Relaxed structures: F-43m AlP(110) on Fm-3m BaO(100)

3 cells of AlP(110) on 4 of BaO(100), with [001] along [001]; the film is strained by +1.0% and −4.8% in the plane and +0.7% along its normal. The learned potential PET-MAD placed the film on the substrate, for up to three pairs of terminations. DFT then relaxed up to 6 Å on each side of the interface, with the rest of the substrate held and the rest of the film rigid, and the same atoms of each slab alone.

The interface (30 Al, 28 Ba, 28 O and 30 P atoms), relaxed in r2SCAN+rVV10:
116
Lattice="3.9007 3.9007 0 -7.8013 7.8013 0 0 0 50.4" pbc="T T F"
Ba -0.001 3.9 6.509
Ba 3.9 3.899 6.509
Ba -3.901 7.8 6.509
Ba -0.001 7.8 6.509
O -1.955 5.843 6.647
O 1.946 5.843 6.647
O -5.856 9.743 6.647
O -1.955 9.743 6.647
Ba -1.947 1.954 9.239
Ba 1.953 1.954 9.239
O -0.007 3.905 9.181
O 3.893 3.905 9.181
Ba -5.848 5.855 9.239
Ba -1.947 5.855 9.239
O -3.908 7.806 9.181
O -0.007 7.806 9.181
Ba 0 0 12.019
O -1.95 1.95 12.019
O 1.95 1.95 12.019
Ba -3.901 3.901 12.019
Ba 0 3.901 12.019
O -5.851 5.851 12.019
O -1.95 5.851 12.019
Ba -3.901 7.801 12.019
O 0 0 14.777
Ba -1.95 1.95 14.777
Ba 1.95 1.95 14.777
O -3.901 3.901 14.777
O 0 3.901 14.777
Ba -5.851 5.851 14.777
Ba -1.95 5.851 14.777
O -3.901 7.801 14.777
Ba 0 0 17.535
O -1.95 1.95 17.535
O 1.95 1.95 17.535
Ba -3.901 3.901 17.535
Ba 0 3.901 17.535
O -5.851 5.851 17.535
O -1.95 5.851 17.535
Ba -3.901 7.801 17.535
Ba -5.839 5.864 20.223
Ba -1.928 1.952 20.271
O 0.037 3.935 20.325
Ba -1.949 5.869 20.305
O -3.858 7.841 20.354
O -0.068 7.857 20.393
Ba -5.833 9.733 20.357
O -3.856 11.62 20.454
O 1.813 1.846 22.849
O -1.879 2.018 22.836
O -2.079 5.818 22.796
Ba -3.77 3.842 23.096
Ba 0 3.922 23.077
Ba -0.106 0.139 23.157
Ba -3.802 7.793 23.364
O -5.341 6.022 24.255
Al -1.775 9.549 25.93
P -1.49 7.206 26.06
P -4.102 9.822 26.082
P 1.155 4.634 26.159
Al 3.259 4.09 26.838
Al 0.593 6.755 26.785
P -4.692 6.603 27.987
Al -2.377 6.437 28.082
Al -4.861 8.914 28.094
Al 0.257 3.753 28.153
P -2.036 4.113 28.23
P 0.622 1.463 28.261
Al -5.553 5.741 30.042
Al -3.006 3.119 30.148
P 1.206 4.706 30.109
P -1.417 7.312 30.088
P -3.981 9.879 30.092
Al -0.384 0.485 30.161
P 0.567 1.463 32.057
Al 0.273 3.77 32.057
P -2.034 4.063 32.057
Al -2.327 6.371 32.057
P -4.634 6.663 32.057
Al -4.927 8.971 32.057
Al -0.377 0.52 34.002
Al -2.977 3.12 34.002
P 1.217 4.713 34.002
Al -5.578 5.721 34.002
P -1.383 7.314 34.002
P -3.984 9.914 34.002
P 0.567 1.463 35.946
Al 0.273 3.77 35.947
P -2.034 4.063 35.946
Al -2.327 6.371 35.947
P -4.634 6.663 35.946
Al -4.927 8.971 35.947
Al -0.377 0.52 37.892
Al -2.977 3.12 37.892
P 1.217 4.713 37.891
Al -5.578 5.721 37.892
P -1.383 7.314 37.891
P -3.984 9.914 37.891
Al 0.263 3.758 39.809
Al -2.338 6.358 39.809
Al -4.938 8.959 39.809
P 0.549 1.444 39.854
P -2.051 4.045 39.854
P -4.651 6.645 39.854
P 1.218 4.712 41.751
P -1.382 7.313 41.751
P -3.983 9.913 41.751
Al -0.37 0.522 41.863
Al -2.971 3.123 41.863
Al -5.571 5.723 41.863
Al -0.024 3.476 43.266
Al -2.624 6.076 43.266
Al -5.225 8.677 43.266
P 0.452 1.351 43.912
P -2.148 3.951 43.912
P -4.749 6.552 43.912

The strained slab of F-43m AlP(110) alone (30 Al and 30 P atoms), relaxed in r2SCAN+rVV10:
60
Lattice="3.9007 3.9007 0 -7.8013 7.8013 0 0 0 32" pbc="T T F"
P 1.109 4.612 7.045
P -1.492 7.212 7.045
P -4.093 9.813 7.045
Al 3.242 4.145 7.688
Al 0.641 6.745 7.688
Al -1.959 9.345 7.688
Al 0.288 3.79 9.096
Al -2.313 6.39 9.097
Al -4.913 8.99 9.096
P 0.574 1.476 9.215
P -2.026 4.076 9.215
P -4.627 6.676 9.215
P 1.201 4.702 11.112
P -1.4 7.302 11.112
P -4 9.903 11.112
Al -0.383 0.518 11.16
Al -2.983 3.119 11.16
Al -5.584 5.719 11.16
P 0.57 1.471 13.084
Al 0.277 3.779 13.084
P -2.03 4.072 13.084
Al -2.323 6.379 13.084
P -4.63 6.672 13.084
Al -4.924 8.98 13.084
Al -0.373 0.528 15.029
Al -2.974 3.129 15.029
P 1.221 4.722 15.028
Al -5.574 5.729 15.029
P -1.38 7.322 15.028
P -3.98 9.923 15.028
P 0.57 1.471 16.973
Al 0.277 3.779 16.974
P -2.03 4.072 16.973
Al -2.323 6.379 16.974
P -4.63 6.672 16.973
Al -4.924 8.98 16.974
Al -0.373 0.528 18.919
Al -2.974 3.129 18.919
P 1.221 4.722 18.918
Al -5.574 5.729 18.919
P -1.38 7.322 18.918
P -3.98 9.923 18.918
Al 0.266 3.766 20.836
Al -2.334 6.367 20.836
Al -4.935 8.967 20.836
P 0.553 1.453 20.881
P -2.047 4.053 20.881
P -4.648 6.654 20.881
P 1.222 4.721 22.778
P -1.379 7.321 22.778
P -3.979 9.922 22.778
Al -0.367 0.531 22.89
Al -2.967 3.131 22.89
Al -5.568 5.732 22.89
Al -0.02 3.485 24.293
Al -2.621 6.085 24.293
Al -5.221 8.685 24.293
P 0.456 1.36 24.939
P -2.145 3.96 24.939
P -4.745 6.561 24.939
